Relaxed point defects in AgCuCdSiTe4 (I-4)

Each is one defect in a periodic cell, named by the atoms that it adds and removes. Nearby atoms may have rearranged, and its site needn't be the most stable one. Unless it was free, the lattice is the bulk crystal's, which may come from another functional.

B in place of one Si atom (Ag6BCd6Cu6Si5Te24, charge -1), relaxed in r2SCAN+rVV10:
48
Lattice="3.1154 -9.3463 -6.0104 3.1154 9.3463 -6.0104 9.3463 -3.1154 6.0104" pbc="T T T"
Cd 6.299 -3.157 -9.048
Te 4.612 -4.899 -7.475
Te 7.811 -1.285 -7.45
Te 4.615 1.358 -7.461
Cu 6.306 -6.241 -6.096
Ag 9.375 -3.152 -6.119
Ag 3.114 -3.122 -6.007
Cu 12.432 -0.009 -6.023
Ag 3.117 9.335 -6.002
Cu 6.234 0.082 -5.932
Ag 9.288 3.078 -5.911
Ag 3.173 3.155 -5.92
Cu 6.217 6.171 -5.936
Te 4.929 -7.825 -4.593
Te 13.776 -4.663 -4.578
Te 7.583 -4.614 -4.578
Te 4.898 -1.62 -4.551
Te 11.082 -1.622 -4.561
Te 7.451 1.732 -4.394
Te 5.015 4.509 -4.41
Si 6.229 -9.34 -3.007
Cd 3.15 -6.246 -3.008
Cd 9.345 -6.235 -3.022
Si 6.238 -3.133 -3.005
Si 12.473 -3.115 -3.026
Cd 3.192 0.056 -2.958
Cd 9.295 0.071 -3.027
B 6.226 3.115 -3.019
Cd 9.271 6.155 -2.989
Te 4.855 1.903 -1.607
Te 7.606 4.336 -1.607
Te 10.923 -10.716 -1.474
Te 10.959 -4.455 -1.469
Te 7.731 -1.768 -1.453
Te 7.713 -7.971 -1.443
Te 4.738 -4.466 -1.438
Te 1.557 -1.782 -1.438
Te 10.989 1.77 -1.435
Ag 6.177 0.06 -0.071
Cu 9.267 3.122 -0.091
Cu 9.336 -3.12 -0.006
Te 7.993 1.49 1.439
Te 10.688 -7.762 1.463
Te 8.019 -4.741 1.471
Te 4.463 -1.483 1.451
Te 10.688 -1.523 1.466
Si 9.374 -6.232 3.022
Si 9.33 -0.019 2.997

One Si vacancy (Ag8Cd8Cu8Si7Te32), relaxed in r2SCAN+rVV10:
63
Lattice="-12.4617 0 0 0 -12.4617 0 18.6926 18.6926 12.0207" pbc="T T T"
Cu -9.335 -9.366 0.003
Cu -3.127 -9.327 0.003
Te -7.993 -7.73 1.445
Te -4.45 -4.734 1.393
Te 1.78 -4.723 1.447
Te -8.012 -1.497 1.393
Te -1.78 -1.508 1.447
Te -4.469 1.499 1.445
Te -1.755 -7.752 1.475
Te 1.755 1.522 1.475
Cd -6.231 -3.115 2.919
Si -3.125 -6.229 2.996
Si 3.114 -6.241 3.015
Cd 0 -3.115 3.005
Si -3.114 0.01 3.015
Si 3.125 -0.002 2.996
Cd -6.231 3.115 3.005
Cd 0 3.115 3.091
Te 4.637 -4.871 4.535
Te -4.637 -1.36 4.535
Te -1.608 -4.896 4.564
Te 1.608 -1.335 4.564
Te -1.619 1.334 4.617
Te 4.614 1.353 4.565
Te -4.614 4.878 4.565
Te 1.619 4.897 4.617
Cu 6.25 0.012 6.007
Cu 6.212 6.219 6.007
Ag 3.121 9.341 6.025
Ag 9.341 9.352 6.025
Cu 0.067 0.026 6.09
Ag 3.033 2.996 6.111
Ag 9.429 3.235 6.111
Cu -0.067 6.205 6.09
Te 7.612 1.62 7.462
Te 4.849 4.611 7.462
Te 1.349 7.829 7.496
Te 7.57 7.82 7.476
Te 4.892 10.873 7.476
Te 11.113 10.864 7.496
Te 1.2 1.69 7.613
Te 11.262 4.541 7.613
Cd 9.433 6.162 8.893
Cd 3.029 12.531 8.893
Si 6.231 3.115 8.995
Si 6.231 9.346 9.016
Si 12.462 9.346 9.036
Cd 3.047 6.144 9.138
Cd 9.415 12.548 9.138
Te 13.887 4.315 10.418
Te 11.036 14.377 10.418
Te 7.749 4.465 10.535
Te 4.713 14.228 10.535
Te 4.705 8.008 10.555
Te 10.966 7.965 10.569
Te 7.757 10.685 10.555
Te 13.957 10.728 10.569
Ag 12.582 6.149 11.92
Ag 12.342 12.544 11.92
Cu 9.372 15.51 11.941
Cu 15.551 15.644 11.941
Ag 6.236 6.236 12.006
Ag 6.225 12.457 12.006

Al in place of one Si atom (Ag12AlCd12Cu12Si11Te48, charge -1), relaxed in r2SCAN+rVV10:
96
Lattice="-9.3463 -9.3463 -6.0104 9.3463 -9.3463 -6.0104 6.2309 -6.2309 12.0207" pbc="T T T"
Te 1.767 -17.183 -10.557
Cd -0.001 -15.578 -8.99
Te 1.617 -20.062 -7.498
Te -4.63 -13.796 -7.487
Te 1.604 -13.789 -7.452
Cu 0.028 -18.718 -6.029
Ag -3.121 -15.568 -6.022
Ag 3.117 -15.581 -6.028
Cu 6.225 -12.461 -5.999
Cu -0.025 -12.431 -6.034
Ag 3.106 -9.352 -5.99
Ag -3.122 -9.348 -6.006
Ag 9.346 -9.346 -6.006
Te 1.381 -17.123 -4.589
Te -1.368 -14.035 -4.596
Te -4.886 -10.86 -4.554
Te -1.334 -7.851 -4.558
Te 4.895 -7.843 -4.552
Te 4.897 -20.313 -4.547
Te 4.884 -14.071 -4.55
Te 1.339 -10.864 -4.548
Te 7.57 -10.849 -4.548
Cd 3.106 -18.681 -3.036
Al 0.004 -15.577 -3.003
Si 6.22 -15.579 -2.999
Cd -3.089 -12.485 -3.033
Cd 3.105 -12.477 -2.964
Cd 9.348 -12.479 -3.022
Si -6.227 -9.356 -3.015
Si -0.001 -9.363 -3.001
Si 6.24 -9.336 -2.992
Cd -3.104 -6.242 -3.009
Cd 3.112 -6.245 -3
Te 7.733 -14.236 -1.459
Te 4.729 -10.675 -1.457
Te -4.719 -8.016 -1.475
Te 1.502 -8.02 -1.453
Te 4.727 -23.146 -1.446
Te -1.543 -16.952 -1.418
Te 4.721 -16.917 -1.448
Te 1.545 -14.201 -1.417
Te -1.505 -10.697 -1.449
Te 7.746 -8.015 -1.439
Te -1.513 -4.466 -1.437
Cu 3.114 -21.803 0.005
Ag 6.225 -18.689 0.003
Cu 3.141 -15.551 0.021
Cu 9.345 -15.567 0.006
Ag 0.008 -12.464 0.023
Ag 6.231 -12.453 -0.004
Cu -3.118 -9.353 -0.004
Cu 3.114 -9.348 0.009
Ag -0.003 -6.246 0.008
Cu 3.115 -3.117 0
Te 1.777 -17.183 1.427
Te 4.459 -20.199 1.467
Te 8.009 -17.186 1.456
Te -1.783 -13.982 1.451
Te 4.479 -13.951 1.485
Te 10.689 -13.963 1.469
Te 8.008 -10.952 1.453
Te 1.776 -10.946 1.484
Te -1.783 -7.745 1.466
Te 4.464 -7.74 1.456
Te 1.782 -4.741 1.451
Si 3.106 -18.677 2.994
Si 9.34 -18.697 3.013
Cd 0.007 -15.587 2.987
Cd 6.254 -15.559 3.011
Cd 12.446 -15.576 3.033
Si -3.108 -12.474 3.005
Si 3.119 -12.457 3.024
Si 9.349 -12.445 3.012
Cd 0.002 -9.34 3.022
Cd 6.252 -9.331 3.037
Si 3.133 -6.233 3.011
Te 4.616 -17.323 4.521
Te 10.838 -17.358 4.569
Te 1.602 -13.807 4.556
Te 7.858 -13.791 4.569
Te -1.616 -11.123 4.558
Te 4.622 -11.118 4.562
Te 10.859 -11.115 4.557
Te 1.615 -7.561 4.563
Te 4.629 -4.894 4.56
Cu -0.007 -12.462 6.014
Cu 6.229 -12.46 6.014
Ag 3.11 -9.35 6.017
Ag 9.33 -9.36 6.02
Cu 6.205 -6.26 6.034
Ag 3.12 -3.121 6.012
Te 1.339 -10.858 7.475
Te 7.559 -10.863 7.493
Te 4.86 -7.845 7.507
Si 6.22 -9.352 9.035
Te 7.735 -8.006 10.566

As in place of one Te atom (Ag6AsCd6Cu6Si6Te23, charge +1), relaxed in r2SCAN+rVV10:
48
Lattice="3.1154 -9.3463 -6.0104 3.1154 9.3463 -6.0104 9.3463 -3.1154 6.0104" pbc="T T T"
Cd 6.269 -2.919 -9.018
Si 9.341 0.026 -8.978
Cd 6.165 3.089 -9.02
Te 4.819 -4.96 -7.615
Te 7.83 -1.234 -7.368
Te 4.6 1.358 -7.404
Ag 3.229 -3.316 -6.117
Ag 9.313 -3.05 -5.963
Ag 3.107 3.156 -5.985
Cu 12.463 -0.067 -5.902
Cu 6.224 0.104 -5.875
Cu 5.926 -6.064 -5.684
Te 4.937 -1.744 -4.638
Te 4.847 4.774 -4.618
Te 4.798 -7.928 -4.531
Te 7.639 -4.684 -4.514
Te 13.724 -4.572 -4.524
Te 11.032 -1.555 -4.436
As 7.09 1.384 -4.096
Cd 3.064 -0.092 -3.247
Si 6.415 3.44 -3.193
Si 6.252 -3.173 -2.986
Cd 9.206 0.158 -2.982
Si 12.454 3.112 -3.005
Cd 9.399 -6.278 -2.941
Si 12.409 -3.083 -2.938
Te 5.23 1.48 -2.04
Te 4.645 -4.459 -1.462
Te 1.514 -1.714 -1.525
Te 10.994 -10.633 -1.416
Te 7.791 -8.076 -1.409
Te 11.009 -4.53 -1.378
Te 7.772 -1.853 -1.437
Te 10.944 1.811 -1.43
Te 7.774 4.617 -1.426
Ag 6.434 -6.077 -0.289
Cu 9.33 -3.239 0.022
Cu 3.106 -3.01 -0.045
Ag 6.303 -0.052 0.036
Cu 9.317 3.166 -0.023
Ag 12.4 6.161 -0.039
Te 10.684 -7.718 1.444
Te 10.642 -1.51 1.379
Te 7.925 -4.733 1.529
Te 4.438 -1.444 1.45
Te 8.035 1.52 1.455
Cd 6.253 -2.972 3.022
Si 9.37 -0.015 2.984

As in place of one Te atom (Ag12AsCd12Cu12Si12Te47, charge -1), relaxed in r2SCAN+rVV10:
96
Lattice="-9.3463 -9.3463 -6.0104 9.3463 -9.3463 -6.0104 6.2309 -6.2309 12.0207" pbc="T T T"
Te 1.772 -17.185 -10.554
Cd 0.005 -15.575 -8.966
Te -4.619 -13.805 -7.469
Te 1.582 -19.982 -7.429
Te 1.652 -13.826 -7.426
Ag 3.112 -21.778 -6.014
Ag -3.101 -15.573 -6.01
Cu -6.22 -12.467 -5.997
Cu 0.01 -12.484 -6.002
Cu 6.24 -12.47 -5.999
Ag -3.116 -9.358 -6.008
Ag 3.108 -9.355 -6.004
Cu 0.04 -18.593 -5.876
Ag 2.984 -15.664 -5.812
As 1.271 -17.065 -4.6
Te 4.886 -14.091 -4.568
Te -1.35 -7.833 -4.551
Te 4.886 -7.835 -4.562
Te 4.841 -20.248 -4.518
Te -1.312 -14.105 -4.543
Te -4.884 -10.857 -4.527
Te 1.337 -10.86 -4.541
Te 7.573 -10.851 -4.544
Cd 2.896 -18.498 -3.162
Si 0.109 -15.718 -3.133
Si 6.221 -15.577 -2.995
Cd -3.078 -12.502 -3.019
Cd 3.109 -12.502 -2.987
Cd 9.36 -12.439 -2.968
Si -6.232 -9.341 -2.978
Si -0.009 -9.347 -3.004
Si 6.236 -9.33 -2.996
Cd -3.141 -6.247 -2.984
Cd 3.114 -6.227 -3.013
Te 4.729 -23.15 -1.462
Te -1.481 -16.905 -1.492
Te 4.708 -16.942 -1.495
Te 1.484 -14.282 -1.501
Te 7.74 -14.241 -1.451
Te -1.519 -10.679 -1.453
Te 4.726 -10.691 -1.464
Te 1.497 -7.999 -1.462
Te -1.505 -4.459 -1.461
Te -4.776 -7.967 -1.416
Te 7.749 -8.028 -1.427
Ag 6.212 -18.689 -0.015
Cu -3.105 -15.585 -0.024
Cu 3.113 -15.586 -0.039
Cu 9.357 -15.584 0.008
Ag 0 -12.491 -0.045
Ag 6.23 -12.465 0.008
Cu -3.142 -9.337 -0.007
Cu 3.11 -9.347 -0.015
Ag -0.007 -6.23 0.014
Ag 0.001 -0.002 0.003
Te 1.772 -17.192 1.438
Te -1.791 -13.956 1.446
Te 4.447 -13.983 1.444
Te 1.764 -10.971 1.435
Te 4.458 -7.741 1.449
Te 4.462 -20.212 1.464
Te 7.997 -17.192 1.452
Te 10.693 -13.963 1.46
Te 8.017 -10.963 1.453
Te -1.783 -7.738 1.457
Te 1.769 -4.721 1.471
Si 3.114 -18.692 2.999
Si 9.332 -18.699 3.016
Cd -0.008 -15.581 2.983
Cd 6.221 -15.582 3.004
Cd 12.462 -15.581 3.005
Si 3.114 -12.469 2.992
Si 9.348 -12.457 3.017
Si -3.145 -12.437 2.983
Cd -0.006 -9.355 2.991
Cd 6.266 -9.337 3.012
Si 3.122 -6.235 3.005
Te 1.61 -13.812 4.544
Te -1.621 -11.123 4.542
Te 4.616 -11.118 4.533
Te 10.872 -11.109 4.516
Te 1.609 -7.58 4.545
Te 4.627 -17.368 4.557
Te 10.854 -17.358 4.555
Te 7.837 -13.812 4.553
Te 4.609 -4.886 4.56
Cu -0.006 -12.465 5.994
Cu 6.223 -12.459 5.994
Cu 12.455 -12.454 5.99
Ag 3.114 -9.351 6.012
Ag 9.344 -9.35 5.969
Te 1.333 -10.854 7.466
Te 7.574 -10.85 7.452
Te 4.898 -7.841 7.463
Si 6.236 -9.352 9.013
Te 7.742 -8.012 10.564

Na in place of one Cd atom (Ag6Cd5Cu6NaSi6Te24, charge -1), relaxed in r2SCAN+rVV10:
48
Lattice="3.1154 -9.3463 -6.0104 3.1154 9.3463 -6.0104 9.3463 -3.1154 6.0104" pbc="T T T"
Cd 6.236 -3.139 -9.032
Te 4.617 -4.882 -7.452
Te 7.842 -1.349 -7.512
Te 4.547 1.27 -7.448
Cu 6.246 -6.215 -6.021
Ag 3.13 -3.104 -5.962
Ag 9.33 -3.105 -6.014
Ag 15.547 -3.137 -5.969
Cu 6.23 -0.02 -6.046
Cu 12.435 0.003 -5.997
Te 4.972 -7.916 -4.617
Te 11.125 -1.642 -4.55
Te 7.58 1.61 -4.603
Te 4.903 4.612 -4.584
Te 7.572 -4.612 -4.537
Te 13.768 -4.649 -4.525
Te 4.93 -1.603 -4.532
Si 6.255 -9.373 -3.065
Cd 9.4 0.051 -3.053
Na 3.122 -6.252 -3.039
Cd 9.302 -6.274 -3.008
Si 12.414 -3.162 -2.953
Si 6.271 -3.087 -2.956
Cd 3.136 -0.001 -2.998
Si 6.255 3.107 -3.036
Cd 9.352 6.239 -2.957
Te 7.717 -8.04 -1.461
Te 1.491 -1.752 -1.463
Te 7.816 -1.697 -1.484
Te 4.744 1.796 -1.47
Te 10.962 1.814 -1.473
Te 10.957 -10.672 -1.414
Te 10.892 -4.523 -1.45
Te 4.787 -4.394 -1.449
Te 7.726 4.45 -1.446
Ag 6.255 -6.217 -0.026
Cu 3.115 -3.099 -0.029
Cu 9.342 -3.103 -0.003
Ag 6.22 -0.017 -0.008
Ag 12.448 0.007 -0.026
Cu 9.331 3.101 0.001
Te 10.609 -7.675 1.436
Te 7.956 -4.665 1.471
Te 4.499 -1.566 1.467
Te 10.694 -1.504 1.472
Te 7.997 1.484 1.466
Si 9.336 -6.187 2.959
Si 9.344 -0.014 3.021

In in place of one Si atom (Ag12Cd12Cu12InSi11Te48, charge -1), relaxed in r2SCAN+rVV10:
96
Lattice="-9.3463 -9.3463 -6.0104 9.3463 -9.3463 -6.0104 6.2309 -6.2309 12.0207" pbc="T T T"
Te 1.759 -17.172 -10.56
Cd -0.006 -15.574 -8.99
Te 1.62 -20.103 -7.531
Te -4.652 -13.791 -7.515
Te 1.602 -13.792 -7.455
Ag 3.156 -15.566 -6.071
Cu -0.026 -12.415 -6.073
Cu 6.237 -12.473 -5.993
Ag 3.103 -9.363 -5.971
Ag -3.127 -9.347 -6.001
Ag 9.344 -9.349 -6
Te 1.473 -17.203 -4.689
Te -1.466 -13.963 -4.694
Te 4.91 -20.323 -4.55
Te -4.896 -10.853 -4.56
Te -1.328 -7.859 -4.564
Te 4.896 -7.837 -4.554
Te 4.881 -14.069 -4.544
Te 1.331 -10.88 -4.547
Te 7.566 -10.849 -4.549
Cd 3.125 -18.707 -3.034
In -0.001 -15.583 -2.995
Si 6.207 -15.585 -2.993
Cd -3.116 -12.468 -3.028
Cd 3.123 -12.456 -2.964
Cd 9.331 -12.506 -3.042
Si -6.241 -9.356 -3.028
Si -0.008 -9.377 -3.003
Si 6.245 -9.328 -2.995
Cd 3.095 -6.266 -3
Cd -3.099 -6.243 -3.026
Te 7.73 -14.251 -1.454
Te -1.511 -10.707 -1.451
Te 4.744 -10.665 -1.457
Te -4.706 -8.03 -1.506
Te 1.487 -8.034 -1.451
Te 4.729 -23.149 -1.443
Te 4.708 -16.921 -1.445
Te 7.757 -8.02 -1.441
Te -1.517 -4.484 -1.428
Te -1.634 -17.048 -1.308
Te 1.62 -14.106 -1.31
Cu 9.382 -9.414 -0.056
Ag 6.181 -6.247 -0.062
Cu 3.114 -21.803 -0.009
Ag 6.214 -18.687 0.007
Cu 9.358 -15.574 0.013
Ag 6.241 -12.45 -0.011
Cu -3.117 -9.357 -0.013
Cu 3.113 -9.351 -0.005
Ag -0.011 -6.261 0.014
Cu 3.122 -3.124 0.006
Cu 3.19 -15.535 0.061
Ag -0.017 -12.427 0.08
Te 1.783 -17.166 1.42
Te 1.785 -4.755 1.443
Te 4.451 -20.2 1.465
Te 8.01 -17.188 1.455
Te -1.788 -13.995 1.457
Te 10.686 -13.958 1.475
Te 4.509 -13.929 1.517
Te 1.776 -10.917 1.511
Te 8.005 -10.94 1.456
Te -1.795 -7.75 1.471
Te 4.461 -7.748 1.455
Si 3.1 -18.671 2.985
Si 9.338 -18.7 3.015
Cd -0.002 -15.599 2.992
Cd 6.276 -15.554 3.021
Si -3.108 -12.481 3.007
Si 3.105 -12.458 3.036
Si 9.346 -12.435 3.014
Cd 6.217 -9.355 3.043
Cd -0.013 -9.328 3.042
Si 3.138 -6.234 3.013
Cd 12.416 -15.569 3.066
Te 4.607 -17.303 4.5
Te 10.827 -17.375 4.587
Te 1.592 -13.818 4.556
Te 7.877 -13.791 4.581
Te -1.627 -11.123 4.56
Te 4.602 -11.132 4.577
Te 10.858 -11.109 4.557
Te 1.622 -7.558 4.569
Te 4.634 -4.901 4.565
Cu -0.009 -12.461 5.998
Cu 6.229 -12.467 6.001
Ag 3.098 -9.356 6.019
Ag 3.124 -3.127 6.018
Ag 9.349 -9.392 6.068
Cu 6.158 -6.273 6.092
Te 1.329 -10.864 7.473
Te 7.538 -10.879 7.509
Te 4.815 -7.857 7.552
Si 6.21 -9.359 9.052
Te 7.73 -8.014 10.578

In in place of one Si atom (Ag12Cd12Cu12InSi11Te48, charge +1), relaxed in r2SCAN+rVV10:
96
Lattice="-9.3463 -9.3463 -6.0104 9.3463 -9.3463 -6.0104 6.2309 -6.2309 12.0207" pbc="T T T"
Te 1.761 -17.179 -10.563
Cd -0.005 -15.584 -8.999
Te 1.62 -20.112 -7.531
Te -4.661 -13.793 -7.506
Te 1.594 -13.798 -7.463
Ag 3.15 -15.579 -6.082
Cu -0.031 -12.417 -6.072
Cu 6.233 -12.476 -5.995
Ag 3.102 -9.365 -5.985
Ag 9.343 -9.35 -6.005
Ag -3.128 -9.342 -6.002
Te 1.471 -17.219 -4.688
Te -1.475 -13.957 -4.689
Te 4.912 -20.34 -4.562
Te 4.871 -14.079 -4.558
Te -4.894 -10.851 -4.563
Te 1.333 -10.88 -4.554
Te 7.571 -10.856 -4.556
Te -1.333 -7.857 -4.556
Te 4.89 -7.84 -4.564
Cd 3.132 -18.738 -3.042
In 0.002 -15.591 -2.998
Si 6.207 -15.59 -2.999
Cd -3.126 -12.456 -3.02
Cd 3.137 -12.455 -2.978
Cd 9.324 -12.517 -3.037
Si -6.242 -9.358 -3.023
Si -0.004 -9.376 -3
Si 6.244 -9.335 -3.012
Cd 3.101 -6.283 -2.993
Cd -3.106 -6.239 -3.014
Te 4.695 -16.932 -1.462
Te 7.722 -14.258 -1.451
Te 4.743 -10.666 -1.46
Te -4.698 -8.045 -1.491
Te 4.728 -23.151 -1.442
Te -1.504 -10.712 -1.444
Te 1.493 -8.038 -1.439
Te 7.748 -8.02 -1.443
Te -1.516 -4.492 -1.422
Te -1.642 -17.048 -1.304
Te 1.633 -14.106 -1.309
Cu 9.38 -9.417 -0.063
Ag 6.176 -6.242 -0.067
Ag 6.206 -18.693 -0.005
Cu 9.355 -15.577 0.013
Ag 6.239 -12.447 -0.018
Cu -3.109 -9.368 -0.002
Cu 3.121 -9.357 0.001
Ag -0.006 -6.264 0.018
Cu 3.122 -3.124 0.015
Cu 3.192 -15.554 0.065
Ag -0.007 -12.436 0.075
Te 1.776 -17.171 1.43
Te 8 -17.196 1.441
Te 8.005 -10.937 1.448
Te 1.785 -4.761 1.447
Te 4.452 -20.212 1.458
Te -1.783 -13.996 1.464
Te 10.688 -13.963 1.466
Te 4.511 -13.932 1.5
Te 1.772 -10.912 1.514
Te -1.791 -7.754 1.47
Te 4.471 -7.753 1.455
Si 3.104 -18.696 2.984
Si 9.337 -18.696 3.007
Cd -0.008 -15.604 3.008
Cd 6.281 -15.574 3.013
Si -3.108 -12.479 3.014
Si 3.099 -12.467 3.029
Si 9.346 -12.448 3.004
Cd 6.216 -9.371 3.038
Si 3.132 -6.243 3.015
Cd 12.42 -15.564 3.064
Cd -0.018 -9.321 3.053
Te 4.597 -17.299 4.499
Te 10.831 -17.375 4.581
Te 1.589 -13.819 4.561
Te 7.864 -13.795 4.573
Te -1.622 -11.127 4.564
Te 4.607 -11.141 4.577
Te 10.846 -11.111 4.557
Te 1.622 -7.563 4.577
Te 4.646 -4.909 4.564
Cu -0.007 -12.462 6.006
Cu 6.232 -12.473 6.006
Cu 12.454 -12.456 5.998
Ag 3.102 -9.365 6.012
Ag 3.126 -3.14 6.004
Ag 9.336 -9.396 6.069
Cu 6.162 -6.276 6.1
Te 1.333 -10.866 7.476
Te 7.546 -10.893 7.517
Te 4.816 -7.869 7.55
Si 6.211 -9.37 9.058
Te 7.732 -8.021 10.583

In in place of one Si atom (Ag12Cd12Cu12InSi11Te48, atomic moments summing to 0.7 μB), relaxed in r2SCAN+rVV10:
96
Lattice="-9.3463 -9.3463 -6.0104 9.3463 -9.3463 -6.0104 6.2309 -6.2309 12.0207" pbc="T T T"
Te 1.759 -17.178 -10.563
Cd -0.006 -15.583 -8.996
Te 1.619 -20.111 -7.533
Te -4.658 -13.793 -7.509
Te 1.596 -13.798 -7.461
Ag 3.151 -15.575 -6.078
Cu -0.029 -12.419 -6.071
Cu 6.234 -12.475 -5.994
Ag 3.102 -9.365 -5.98
Ag 9.341 -9.352 -6.001
Ag -3.127 -9.344 -6
Te 1.47 -17.216 -4.69
Te -1.472 -13.959 -4.688
Te 4.91 -20.334 -4.558
Te 4.873 -14.075 -4.554
Te -4.894 -10.853 -4.561
Te 1.331 -10.881 -4.552
Te 7.567 -10.854 -4.553
Te -1.33 -7.859 -4.557
Te 4.892 -7.84 -4.561
Cd 3.126 -18.731 -3.04
In -0.001 -15.594 -2.999
Si 6.204 -15.588 -2.998
Cd -3.124 -12.462 -3.019
Cd 3.128 -12.458 -2.974
Cd 9.327 -12.515 -3.041
Si -6.243 -9.359 -3.026
Si -0.006 -9.38 -2.999
Si 6.242 -9.334 -3.005
Cd 3.098 -6.28 -2.996
Cd -3.106 -6.243 -3.018
Te 4.697 -16.93 -1.458
Te 7.724 -14.257 -1.454
Te 4.742 -10.668 -1.459
Te -4.704 -8.041 -1.497
Te 4.727 -23.152 -1.443
Te -1.506 -10.714 -1.444
Te 1.489 -8.039 -1.442
Te 7.75 -8.022 -1.442
Te -1.519 -4.49 -1.423
Te -1.639 -17.048 -1.304
Te 1.626 -14.108 -1.311
Cu 9.379 -9.419 -0.063
Ag 6.179 -6.245 -0.065
Ag 6.206 -18.691 -0.002
Cu 9.356 -15.576 0.013
Ag 6.24 -12.449 -0.016
Cu -3.113 -9.365 -0.007
Cu 3.119 -9.355 -0.001
Ag -0.009 -6.263 0.017
Cu 3.122 -3.125 0.012
Cu 3.191 -15.547 0.063
Ag -0.009 -12.436 0.081
Te 1.781 -17.171 1.429
Te 8.005 -17.195 1.444
Te 1.787 -4.761 1.445
Te 4.451 -20.21 1.46
Te -1.786 -13.996 1.462
Te 10.686 -13.962 1.47
Te 4.508 -13.93 1.506
Te 1.773 -10.914 1.515
Te 8.004 -10.939 1.452
Te -1.796 -7.752 1.47
Te 4.468 -7.752 1.457
Si 3.104 -18.69 2.987
Si 9.335 -18.701 3.01
Cd -0.008 -15.604 3.002
Cd 6.279 -15.569 3.012
Si -3.11 -12.48 3.011
Si 3.099 -12.464 3.034
Si 9.345 -12.446 3.008
Cd 6.216 -9.366 3.042
Cd -0.021 -9.324 3.049
Si 3.134 -6.241 3.017
Cd 12.416 -15.569 3.065
Te 4.603 -17.302 4.499
Te 10.826 -17.378 4.583
Te 1.589 -13.821 4.559
Te 7.867 -13.797 4.575
Te -1.627 -11.126 4.562
Te 4.605 -11.139 4.578
Te 10.848 -11.113 4.556
Te 1.62 -7.563 4.573
Te 4.641 -4.908 4.566
Cu -0.009 -12.462 6.002
Cu 6.232 -12.472 6.005
Cu 12.456 -12.458 5.998
Ag 3.099 -9.362 6.015
Ag 3.124 -3.136 6.01
Ag 9.342 -9.394 6.069
Cu 6.16 -6.277 6.1
Te 1.329 -10.867 7.474
Te 7.544 -10.888 7.515
Te 4.815 -7.866 7.554
Si 6.209 -9.369 9.057
Te 7.73 -8.02 10.582

Sb in place of one Si atom (Ag6Cd6Cu6SbSi5Te24, charge -1), loosely relaxed in r2SCAN+rVV10:
48
Lattice="3.1154 -9.3463 -6.0104 3.1154 9.3463 -6.0104 9.3463 -3.1154 6.0104" pbc="T T T"
Cd 6.283 -3.19 -9.05
Si 9.355 -0.044 -9.016
Cd 6.149 3.114 -8.907
Te 7.896 -1.455 -7.512
Te 4.649 -4.881 -7.446
Te 4.592 1.295 -7.391
Cu 6.266 -0.118 -6.115
Ag 3.127 -3.102 -6
Ag 15.564 -3.106 -5.996
Cu 6.096 -6.259 -5.881
Ag 9.353 -3.091 -5.864
Te 7.83 1.405 -4.864
Te 4.754 4.806 -4.845
Te 4.901 -1.596 -4.558
Te 7.542 -4.648 -4.546
Te 13.877 -4.632 -4.472
Te 11.208 -1.601 -4.525
Te 4.784 -7.862 -4.417
Cd 9.39 -6.245 -3.083
Cd 9.349 -0.052 -3.085
Si 6.236 -3.106 -3.017
Si 12.492 -3.143 -2.992
Cd 3.117 0.029 -3.032
Sb 6.203 3.02 -3.033
Cd 9.382 6.223 -2.963
Te 1.438 -1.692 -1.568
Te 10.865 1.796 -1.554
Te 11.001 -10.672 -1.48
Te 7.825 -8.038 -1.537
Te 10.949 -4.482 -1.48
Te 4.707 -4.412 -1.473
Te 7.767 -1.777 -1.478
Te 7.891 4.612 -1.266
Te 4.486 1.525 -1.148
Ag 6.329 -6.185 -0.183
Cu 3.099 -2.963 -0.159
Ag 12.369 0.038 -0.111
Cu 9.398 -9.34 -0.017
Cu 9.363 -3.126 -0.018
Ag 6.291 -0.098 0.099
Cu 9.435 3.139 0.066
Te 7.987 -4.708 1.413
Te 10.698 -1.494 1.423
Te 8.069 1.491 1.429
Te 10.7 -7.733 1.466
Te 4.448 -1.576 1.49
Si 9.302 -6.23 2.961
Si 9.397 0.007 3.001
